Relaxed structures from a DFT study of Ga on Si's site at the extrinsic stacking fault on (111) in Si (Fd-3m)

They can include metastable forms, forms that only their symmetry keeps from distorting, and reference structures, such as a clean host or a free molecule. Many lattices were held, and may come from another functional. Learned potentials proposed many of the starting structures, and made any amorphous part.

A periodic cell with the fault and a point defect at one site (1 Ga and 239 Si atoms, charge -1), relaxed in r2SCAN:
240
Lattice="11.54 -6.6626 0 0 13.3252 0 0 0 31.4439" pbc="T T T"
Si 5.772 -3.333 2.339
Si 9.619 -3.333 2.339
Si 0.001 -0.001 2.34
Si 3.847 -0.002 2.339
Si 7.695 -0.001 2.339
Si 1.924 3.329 2.339
Si 5.771 3.33 2.339
Si 9.618 3.33 2.339
Si 0.002 6.662 2.339
Si 3.848 6.661 2.339
Si 7.695 6.661 2.339
Si 1.925 9.993 2.339
Si 7.695 -4.443 3.126
Si 1.925 -1.112 3.127
Si 5.771 -1.112 3.125
Si 9.618 -1.112 3.125
Si 0.002 2.219 3.127
Si 3.848 2.219 3.126
Si 7.695 2.22 3.125
Si 1.925 5.55 3.125
Si 5.772 5.551 3.125
Si 9.618 5.551 3.127
Si 0.002 8.883 3.126
Si 3.848 8.882 3.125
Si 7.695 -4.442 5.481
Si 1.924 -1.11 5.482
Si 5.77 -1.11 5.479
Si 9.618 -1.112 5.479
Si 0.001 2.22 5.482
Si 3.847 2.22 5.481
Si 7.695 2.221 5.479
Si 1.924 5.551 5.479
Si 5.772 5.552 5.48
Si 9.618 5.552 5.483
Si 0.001 8.884 5.481
Si 3.847 8.884 5.479
Si 9.618 -5.553 6.27
Si 3.848 -2.221 6.268
Si 7.693 -2.221 6.265
Si 1.924 1.11 6.27
Si 5.772 1.111 6.265
Si 9.618 1.109 6.265
Si 0.001 4.442 6.268
Si 3.849 4.442 6.266
Si 7.694 4.441 6.268
Si 1.924 7.771 6.265
Si 5.77 7.774 6.265
Si 0.001 11.104 6.27
Si 9.619 -5.553 8.626
Si 3.846 -2.22 8.623
Si 7.691 -2.219 8.62
Si 1.921 1.11 8.626
Si 5.772 1.112 8.62
Si 9.617 1.109 8.62
Si 0 4.442 8.623
Si 3.849 4.443 8.62
Si 7.694 4.442 8.623
Si 1.923 7.771 8.619
Si 5.769 7.775 8.62
Si 0 11.107 8.626
Si 5.77 -3.33 9.409
Si 9.613 -3.329 9.405
Si 0 0.001 9.423
Si 3.85 0.003 9.405
Si 7.694 0.001 9.407
Si 1.927 3.334 9.405
Si 5.771 3.332 9.409
Si 9.617 3.328 9.405
Si 0 6.663 9.409
Si 3.847 6.663 9.407
Si 7.691 6.665 9.405
Si 1.923 9.99 9.405
Si 5.772 -3.332 11.764
Si 9.618 -3.329 11.756
Si -0.001 0.001 11.778
Si 3.847 -0.001 11.756
Si 7.693 0.001 11.761
Si 1.921 3.334 11.756
Si 5.767 3.331 11.764
Si 9.614 3.334 11.756
Si 0 6.666 11.764
Si 3.846 6.664 11.761
Si 7.692 6.661 11.756
Si 1.925 9.996 11.755
Si 7.697 -4.443 12.549
Si 3.843 2.22 12.549
Si 0 8.889 12.549
Si 1.934 -1.116 12.55
Si 5.771 -1.109 12.55
Si 9.616 -1.109 12.55
Si 0 2.234 12.55
Si 7.693 2.222 12.551
Si 9.606 5.547 12.551
Si 1.923 5.554 12.551
Si 5.769 5.553 12.551
Si 3.846 8.884 12.55
Si 7.703 -4.446 14.926
Si 1.942 -1.12 14.912
Si 5.781 -1.11 14.927
Si 9.612 -1.098 14.926
Si -0.001 2.246 14.913
Si 3.836 2.217 14.926
Si 7.686 2.212 14.927
Si 9.596 5.543 14.913
Si 1.928 5.565 14.927
Si 5.757 5.552 14.927
Si -0.001 8.896 14.926
Si 3.853 8.876 14.927
Si 5.776 -3.334 15.701
Si 9.627 -3.316 15.694
Ga 0 0.002 15.704
Si 3.853 -0.014 15.695
Si 7.693 0.001 15.706
Si 1.913 3.346 15.695
Si 5.763 3.329 15.701
Si 9.599 3.335 15.695
Si 7.686 6.648 15.695
Si -0.001 6.672 15.701
Si 3.846 6.664 15.706
Si 1.939 9.998 15.694
Si 5.771 -3.33 18.056
Si 9.619 -3.337 18.052
Si 0 0.001 18.077
Si 3.839 0.004 18.052
Si 7.694 0.002 18.058
Si 1.921 3.325 18.052
Si 5.769 3.332 18.056
Si 9.623 3.339 18.051
Si 0 6.665 18.056
Si 3.846 6.664 18.058
Si 7.701 6.666 18.051
Si 1.918 10.001 18.051
Si 3.844 -2.218 18.839
Si 7.698 -2.222 18.84
Si 5.765 1.109 18.84
Si 9.617 1.118 18.84
Si 0 4.441 18.839
Si 3.841 4.44 18.84
Si 7.695 4.444 18.839
Si 1.923 7.78 18.84
Si 5.774 7.772 18.839
Si 9.624 -5.555 18.858
Si 1.914 1.107 18.858
Si 0 11.116 18.858
Si 9.609 -5.547 21.226
Si 3.845 -2.219 21.215
Si 7.693 -2.22 21.215
Si 1.93 1.116 21.226
Si 5.769 1.111 21.215
Si 9.616 1.112 21.215
Si 0 4.441 21.215
Si 3.846 4.443 21.215
Si 7.694 4.443 21.215
Si 1.923 7.774 21.215
Si 5.77 7.774 21.215
Si 0 11.097 21.226
Si 5.769 -3.33 22.004
Si 9.616 -3.328 22.011
Si 0 0.001 22.003
Si 3.849 0 22.011
Si 7.693 0.001 22.004
Si 1.924 3.335 22.011
Si 5.771 3.333 22.004
Si 9.615 3.331 22.011
Si 0 6.663 22.004
Si 3.847 6.664 22.004
Si 7.691 6.663 22.011
Si 1.925 9.993 22.011
Si 5.77 -3.332 24.358
Si 9.617 -3.329 24.363
Si 0 0 24.356
Si 3.849 -0.002 24.362
Si 7.693 0 24.358
Si 1.923 3.334 24.362
Si 5.769 3.331 24.358
Si 9.614 3.33 24.362
Si 0 6.663 24.358
Si 3.846 6.662 24.358
Si 7.691 6.66 24.362
Si 1.926 9.992 24.362
Si 7.693 -4.442 25.145
Si 1.923 -1.111 25.145
Si 5.771 -1.112 25.147
Si 9.617 -1.109 25.147
Si 0 2.22 25.145
Si 3.846 2.22 25.145
Si 7.691 2.22 25.147
Si 1.923 5.554 25.147
Si 5.768 5.551 25.147
Si 9.617 5.552 25.145
Si 0 8.883 25.144
Si 3.848 8.882 25.147
Si 5.772 -1.113 27.501
Si 9.617 -1.111 27.501
Si 0 2.219 27.499
Si 3.847 2.219 27.5
Si 7.693 2.219 27.501
Si 5.769 5.55 27.502
Si 1.924 5.552 27.501
Si 9.617 5.551 27.499
Si 0 8.882 27.5
Si 3.848 8.881 27.501
Si 7.694 8.882 27.5
Si 1.924 12.213 27.499
Si 9.617 -5.554 28.286
Si 3.847 -2.222 28.286
Si 7.695 -2.223 28.288
Si 1.924 1.109 28.286
Si 5.77 1.108 28.287
Si 9.617 1.11 28.287
Si 0.001 4.44 28.287
Si 3.846 4.44 28.288
Si 7.694 4.44 28.287
Si 1.924 7.772 28.287
Si 5.771 7.771 28.288
Si 0.001 11.103 28.286
Si 7.695 -2.223 30.642
Si 1.924 1.108 30.641
Si 5.771 1.108 30.642
Si 9.618 1.109 30.642
Si 0.001 4.44 30.642
Si 3.847 4.439 30.642
Si 7.694 4.44 30.642
Si 1.925 7.772 30.642
Si 5.772 7.771 30.642
Si 9.618 7.771 30.641
Si 0.001 11.103 30.641
Si 3.848 11.102 30.642
Si 5.772 -3.333 31.428
Si 9.618 -3.334 31.428
Si 0.001 -0.002 31.428
Si 3.847 -0.002 31.428
Si 7.695 -0.002 31.428
Si 1.924 3.329 31.428
Si 5.771 3.329 31.428
Si 9.618 3.33 31.428
Si 0.001 6.661 31.428
Si 3.848 6.661 31.428
Si 7.695 6.661 31.428
Si 1.924 9.993 31.428

A periodic cell with the fault and a point defect at one site (1 Ga and 239 Si atoms, charge -1), relaxed in r2SCAN:
240
Lattice="11.54 -6.6626 0 0 13.3252 0 0 0 31.4439" pbc="T T T"
Si 5.77 -3.332 2.339
Si 9.616 -3.331 2.339
Si 0.001 0 2.337
Si 3.846 -0.001 2.34
Si 7.692 0 2.337
Si 1.923 3.331 2.34
Si 5.77 3.331 2.339
Si 9.617 3.331 2.339
Si -0.001 6.662 2.339
Si 3.846 6.661 2.337
Si 7.694 6.662 2.339
Si 1.923 9.993 2.339
Si 7.693 -4.442 3.127
Si 1.923 -1.111 3.125
Si 5.77 -1.111 3.125
Si 9.614 -1.11 3.123
Si -0.001 2.221 3.125
Si 3.847 2.22 3.127
Si 7.694 2.221 3.125
Si 1.923 5.552 3.125
Si 5.77 5.552 3.125
Si 9.619 5.553 3.123
Si 0 8.883 3.127
Si 3.847 8.881 3.123
Si 7.693 -4.442 5.483
Si 1.923 -1.111 5.48
Si 5.77 -1.111 5.48
Si 9.613 -1.109 5.477
Si 0 2.221 5.48
Si 3.847 2.22 5.482
Si 7.694 2.221 5.48
Si 1.923 5.552 5.48
Si 5.771 5.552 5.48
Si 9.62 5.554 5.477
Si 0 8.883 5.483
Si 3.846 8.879 5.478
Si 9.617 -5.552 6.269
Si 7.693 -2.221 6.269
Si 11.535 -2.219 6.261
Si 1.923 1.11 6.267
Si 5.771 1.11 6.267
Si 9.616 1.11 6.269
Si 3.847 4.442 6.267
Si 7.698 4.444 6.261
Si 1.923 7.772 6.269
Si 5.77 7.772 6.269
Si 0.001 11.104 6.269
Si 3.847 11.099 6.261
Si 9.618 -5.552 8.626
Si 7.692 -2.22 8.626
Si 11.535 -2.218 8.613
Si 1.925 1.111 8.622
Si 5.769 1.111 8.622
Si 9.615 1.111 8.626
Si 3.847 4.44 8.622
Si 7.698 4.444 8.613
Si 1.924 7.771 8.626
Si 5.77 7.771 8.625
Si 0.001 11.105 8.625
Si 3.847 11.098 8.613
Si 9.617 -3.33 9.409
Si 0.003 0.001 9.412
Si 3.847 -0.012 9.398
Si 7.691 0.001 9.413
Si 11.539 -0.001 9.409
Si 1.914 3.337 9.398
Si 5.78 3.337 9.398
Si 9.617 3.333 9.409
Si 3.847 6.659 9.412
Si 7.695 6.662 9.409
Si 1.925 9.992 9.409
Si 5.769 9.993 9.409
Si 3.847 0.009 11.743
Si 1.932 3.326 11.743
Si 5.761 3.326 11.744
Si 5.769 -3.327 11.764
Si 9.621 -3.333 11.764
Si 0.004 0.002 11.768
Si 7.689 0.002 11.768
Si 9.613 3.33 11.764
Si 0.003 6.659 11.764
Si 3.847 6.657 11.768
Si 7.69 6.659 11.764
Si 1.925 9.998 11.764
Si 7.694 -4.442 12.548
Si 9.615 -1.11 12.55
Si 3.847 2.22 12.518
Si 9.619 5.553 12.55
Si 0 8.883 12.548
Si 3.847 8.881 12.55
Si 1.932 -1.106 12.554
Si 5.762 -1.107 12.554
Si 0.009 2.226 12.554
Si 7.686 2.226 12.554
Si 1.923 5.542 12.554
Si 5.771 5.542 12.554
Si 7.694 -4.442 14.924
Si 11.534 -4.425 14.932
Si 5.76 -1.125 14.932
Si 9.61 -1.107 14.926
Ga 3.848 2.221 14.915
Si 7.701 2.238 14.932
Si 1.906 5.549 14.932
Si 5.789 5.55 14.932
Si 9.624 5.556 14.925
Si 0.001 8.883 14.924
Si 3.847 8.875 14.926
Si 1.935 12.2 14.932
Si 9.606 -3.329 15.704
Si 0.011 0.006 15.7
Si 3.847 -0.02 15.711
Si 7.684 0.006 15.7
Si 11.533 0.008 15.703
Si 1.907 3.341 15.711
Si 5.787 3.341 15.712
Si 9.628 3.334 15.703
Si 3.847 6.651 15.7
Si 7.701 6.671 15.703
Si 1.92 9.983 15.704
Si 5.774 9.983 15.703
Si 9.616 -3.328 18.058
Si 0.005 0.002 18.054
Si 3.848 -0.017 18.051
Si 7.691 0.002 18.054
Si 11.537 -0.001 18.058
Si 1.909 3.34 18.051
Si 5.786 3.34 18.052
Si 9.619 3.335 18.058
Si 3.848 6.658 18.054
Si 7.698 6.662 18.058
Si 1.926 9.991 18.058
Si 5.769 9.991 18.058
Si 9.619 -5.55 18.842
Si 7.691 -2.22 18.843
Si 1.93 1.114 18.835
Si 5.765 1.114 18.835
Si 9.615 1.112 18.843
Si 3.847 4.435 18.835
Si 1.923 7.77 18.842
Si 5.771 7.77 18.842
Si 0.003 11.105 18.842
Si 11.537 -2.219 18.856
Si 7.698 4.444 18.856
Si 3.847 11.1 18.856
Si 9.619 -5.551 21.217
Si 7.692 -2.221 21.217
Si 11.535 -2.218 21.226
Si 1.924 1.111 21.21
Si 5.77 1.111 21.21
Si 9.616 1.112 21.217
Si 3.847 4.441 21.211
Si 7.7 4.445 21.226
Si 1.923 7.771 21.217
Si 5.771 7.771 21.217
Si 0.003 11.105 21.217
Si 3.847 11.097 21.226
Si 9.614 -3.331 22.01
Si 0.003 0.001 22.005
Si 3.847 -0.001 22.003
Si 7.692 0.001 22.005
Si 1.923 3.332 22.003
Si 5.771 3.332 22.003
Si 9.621 3.332 22.01
Si -0.001 6.665 22.01
Si 3.847 6.66 22.005
Si 7.696 6.665 22.01
Si 1.923 9.991 22.01
Si 5.772 9.991 22.01
Si 5.772 -3.333 24.362
Si 9.615 -3.332 24.362
Si 0.001 0 24.359
Si 3.847 0 24.357
Si 7.693 0 24.359
Si 1.924 3.331 24.357
Si 5.77 3.331 24.357
Si 9.619 3.33 24.362
Si 0 6.664 24.362
Si 3.847 6.662 24.359
Si 7.694 6.664 24.362
Si 1.922 9.992 24.362
Si 1.924 -1.11 25.144
Si 5.77 -1.111 25.144
Si 9.616 -1.11 25.145
Si 0.001 2.221 25.144
Si 3.847 2.221 25.144
Si 7.693 2.221 25.144
Si 1.924 5.551 25.144
Si 5.77 5.551 25.144
Si 9.618 5.552 25.145
Si 3.847 8.882 25.145
Si 7.694 -4.442 25.15
Si 0 8.883 25.15
Si 7.693 -4.442 27.503
Si 1.923 -1.111 27.5
Si 5.77 -1.111 27.5
Si 9.616 -1.111 27.5
Si 0 2.221 27.5
Si 3.847 2.22 27.498
Si 7.693 2.22 27.5
Si 1.923 5.551 27.5
Si 5.77 5.551 27.5
Si 9.617 5.552 27.5
Si 0 8.883 27.503
Si 3.847 8.883 27.5
Si 9.617 -5.553 28.287
Si 3.847 -2.221 28.286
Si 7.693 -2.221 28.287
Si 1.924 1.11 28.286
Si 5.77 1.11 28.286
Si 9.616 1.11 28.287
Si 0 4.441 28.286
Si 3.847 4.441 28.286
Si 7.693 4.441 28.286
Si 1.924 7.772 28.287
Si 5.77 7.772 28.287
Si 0 11.105 28.287
Si 9.617 -5.553 30.642
Si 3.846 -2.221 30.642
Si 7.693 -2.221 30.642
Si 1.924 1.11 30.641
Si 5.769 1.11 30.641
Si 9.616 1.11 30.642
Si 0 4.441 30.642
Si 3.846 4.441 30.641
Si 7.693 4.441 30.642
Si 1.923 7.772 30.642
Si 5.77 7.772 30.642
Si 0 11.104 30.642
Si 5.77 -3.332 31.428
Si 9.616 -3.332 31.428
Si 0.001 0 31.427
Si 3.847 0 31.428
Si 7.692 0 31.427
Si 1.923 3.331 31.428
Si 5.77 3.331 31.428
Si 9.617 3.331 31.428
Si 0 6.662 31.428
Si 3.847 6.661 31.427
Si 7.693 6.662 31.428
Si 1.923 9.993 31.428

A periodic cell with the fault and a point defect at one site (1 Ga and 239 Si atoms, charge -1), relaxed in r2SCAN:
240
Lattice="11.54 -6.6626 0 0 13.3252 0 0 0 31.4439" pbc="T T T"
Si 5.769 -3.332 2.341
Si 9.616 -3.331 2.341
Si 0.002 0.001 2.338
Si 3.846 0 2.341
Si 7.691 0.001 2.337
Si 1.923 3.331 2.341
Si 5.769 3.331 2.341
Si 9.616 3.331 2.341
Si -0.001 6.662 2.341
Si 3.846 6.66 2.338
Si 7.693 6.662 2.341
Si 1.923 9.994 2.341
Si 7.693 -4.442 3.128
Si 1.923 -1.11 3.127
Si 5.77 -1.11 3.127
Si 9.613 -1.109 3.123
Si 0 2.221 3.127
Si 3.846 2.221 3.13
Si 7.693 2.221 3.127
Si 1.923 5.552 3.127
Si 5.769 5.552 3.127
Si 9.619 5.554 3.123
Si 0 8.883 3.128
Si 3.846 8.88 3.123
Si 7.693 -4.442 5.484
Si 1.924 -1.11 5.483
Si 5.768 -1.11 5.483
Si 9.611 -1.108 5.476
Si 0.001 2.221 5.483
Si 3.846 2.22 5.486
Si 7.691 2.221 5.483
Si 1.923 5.55 5.483
Si 5.769 5.55 5.483
Si 9.621 5.555 5.476
Si -0.001 8.883 5.484
Si 3.846 8.877 5.477
Si 9.618 -5.551 6.268
Si 7.691 -2.22 6.268
Si 11.533 -2.217 6.26
Si 1.924 1.11 6.275
Si 5.769 1.11 6.275
Si 9.615 1.111 6.268
Si 3.846 4.441 6.275
Si 7.7 4.445 6.259
Si 1.923 7.77 6.268
Si 5.77 7.771 6.268
Si 0.002 11.105 6.268
Si 3.846 11.096 6.26
Si 9.619 -5.552 8.625
Si 7.691 -2.22 8.625
Si 11.536 -2.22 8.61
Si 1.929 1.113 8.632
Si 5.764 1.113 8.632
Si 9.614 1.111 8.625
Si 3.846 4.434 8.632
Si 7.697 4.443 8.61
Si 1.923 7.769 8.625
Si 5.77 7.77 8.625
Si 0.002 11.105 8.625
Si 3.846 11.099 8.61
Si 9.615 -3.329 9.406
Si 0.004 0.001 9.41
Si 3.847 -0.018 9.412
Si 7.689 0.001 9.41
Si 11.537 -0.002 9.406
Si 1.908 3.339 9.412
Si 5.785 3.339 9.411
Si 9.618 3.334 9.406
Si 3.847 6.657 9.41
Si 7.696 6.661 9.406
Si 1.925 9.991 9.406
Si 5.768 9.991 9.406
Si 9.605 -3.331 11.762
Si 0.01 0.004 11.766
Si 3.846 -0.022 11.753
Si 7.683 0.004 11.766
Si 11.533 0.007 11.762
Si 1.905 3.34 11.753
Si 5.788 3.34 11.753
Si 9.627 3.332 11.762
Si 3.846 6.65 11.766
Si 7.7 6.67 11.762
Si 1.919 9.982 11.762
Si 5.773 9.982 11.762
Si 7.693 -4.443 12.542
Si 11.533 -4.426 12.535
Si 5.759 -1.126 12.535
Si 9.61 -1.108 12.541
Ga 3.847 2.219 12.548
Si 7.7 2.236 12.535
Si 1.906 5.548 12.535
Si 5.788 5.548 12.535
Si 9.623 5.555 12.541
Si 0 8.882 12.542
Si 3.846 8.875 12.541
Si 1.934 12.199 12.535
Si 7.694 -4.443 14.918
Si 1.932 -1.107 14.913
Si 5.762 -1.108 14.913
Si 9.615 -1.111 14.917
Si 0.008 2.225 14.913
Si 3.847 2.22 14.945
Si 7.685 2.225 14.913
Si 1.923 5.542 14.913
Si 5.771 5.541 14.913
Si 9.619 5.552 14.917
Si 0 8.882 14.918
Si 3.847 8.88 14.917
Si 5.769 -3.329 15.702
Si 9.621 -3.334 15.702
Si 0.004 0.001 15.698
Si 3.847 0.009 15.721
Si 7.689 0.001 15.698
Si 1.933 3.325 15.721
Si 5.76 3.325 15.721
Si 9.612 3.329 15.702
Si 0.003 6.658 15.702
Si 3.847 6.656 15.698
Si 7.69 6.658 15.702
Si 1.924 9.997 15.702
Si 9.617 -3.33 18.055
Si 0.003 0 18.052
Si 3.847 -0.012 18.065
Si 7.691 0.001 18.052
Si 11.539 -0.002 18.055
Si 1.914 3.336 18.065
Si 5.78 3.336 18.065
Si 9.617 3.332 18.055
Si 3.847 6.659 18.052
Si 7.695 6.661 18.055
Si 1.925 9.992 18.055
Si 5.769 9.992 18.055
Si 9.618 -5.552 18.842
Si 7.692 -2.221 18.842
Si 1.925 1.11 18.845
Si 5.769 1.11 18.845
Si 9.616 1.11 18.842
Si 3.847 4.439 18.845
Si 1.923 7.77 18.842
Si 5.77 7.771 18.842
Si 0.002 11.104 18.842
Si 11.535 -2.219 18.854
Si 7.699 4.444 18.854
Si 3.847 11.098 18.854
Si 9.618 -5.552 21.217
Si 7.693 -2.221 21.217
Si 11.536 -2.219 21.225
Si 1.923 1.109 21.218
Si 5.771 1.11 21.218
Si 9.616 1.111 21.217
Si 3.847 4.442 21.219
Si 7.697 4.443 21.224
Si 1.923 7.772 21.217
Si 5.77 7.772 21.217
Si 0.001 11.104 21.217
Si 3.847 11.099 21.225
Si 5.772 -3.333 22.01
Si 9.615 -3.332 22.01
Si 0 -0.001 22.008
Si 3.847 -0.001 22.007
Si 7.694 0 22.008
Si 1.923 3.331 22.008
Si 5.771 3.331 22.008
Si 9.619 3.331 22.009
Si 0 6.664 22.01
Si 3.847 6.662 22.008
Si 7.695 6.664 22.01
Si 1.922 9.992 22.01
Si 5.771 -3.332 24.362
Si 9.616 -3.332 24.362
Si 0 0 24.361
Si 3.847 0 24.36
Si 7.694 0 24.361
Si 1.923 3.331 24.36
Si 5.77 3.331 24.36
Si 9.618 3.331 24.362
Si 0 6.664 24.362
Si 3.847 6.663 24.361
Si 7.694 6.664 24.362
Si 1.922 9.993 24.362
Si 7.694 -4.442 25.149
Si 1.924 -1.111 25.146
Si 5.77 -1.111 25.146
Si 9.617 -1.111 25.147
Si 0 2.221 25.146
Si 3.847 2.221 25.146
Si 7.694 2.221 25.146
Si 1.924 5.552 25.146
Si 5.77 5.552 25.146
Si 9.617 5.552 25.147
Si 0 8.883 25.149
Si 3.847 8.884 25.147
Si 7.693 -4.442 27.503
Si 1.923 -1.11 27.501
Si 5.77 -1.11 27.501
Si 9.617 -1.11 27.502
Si 0 2.221 27.501
Si 3.847 2.221 27.5
Si 7.693 2.221 27.501
Si 1.923 5.552 27.501
Si 5.77 5.552 27.501
Si 9.616 5.552 27.502
Si 0 8.884 27.503
Si 3.847 8.884 27.502
Si 9.617 -5.552 28.288
Si 3.847 -2.221 28.288
Si 7.693 -2.221 28.288
Si 1.924 1.111 28.287
Si 5.77 1.111 28.287
Si 9.617 1.11 28.288
Si 0 4.442 28.288
Si 3.847 4.441 28.287
Si 7.693 4.442 28.288
Si 1.924 7.773 28.288
Si 5.77 7.773 28.288
Si 0 11.105 28.288
Si 9.617 -5.552 30.643
Si 3.846 -2.221 30.644
Si 7.693 -2.221 30.643
Si 1.924 1.111 30.642
Si 5.769 1.111 30.642
Si 9.616 1.111 30.643
Si 0 4.442 30.644
Si 3.846 4.441 30.642
Si 7.693 4.442 30.644
Si 1.923 7.773 30.643
Si 5.77 7.773 30.643
Si 0 11.105 30.643
Si 5.77 -3.331 31.43
Si 9.616 -3.331 31.43
Si 0.001 0.001 31.428
Si 3.847 0 31.43
Si 7.692 0.001 31.427
Si 1.923 3.331 31.43
Si 5.77 3.331 31.43
Si 9.617 3.331 31.43
Si 0 6.663 31.43
Si 3.847 6.662 31.428
Si 7.693 6.663 31.43
Si 1.923 9.994 31.43
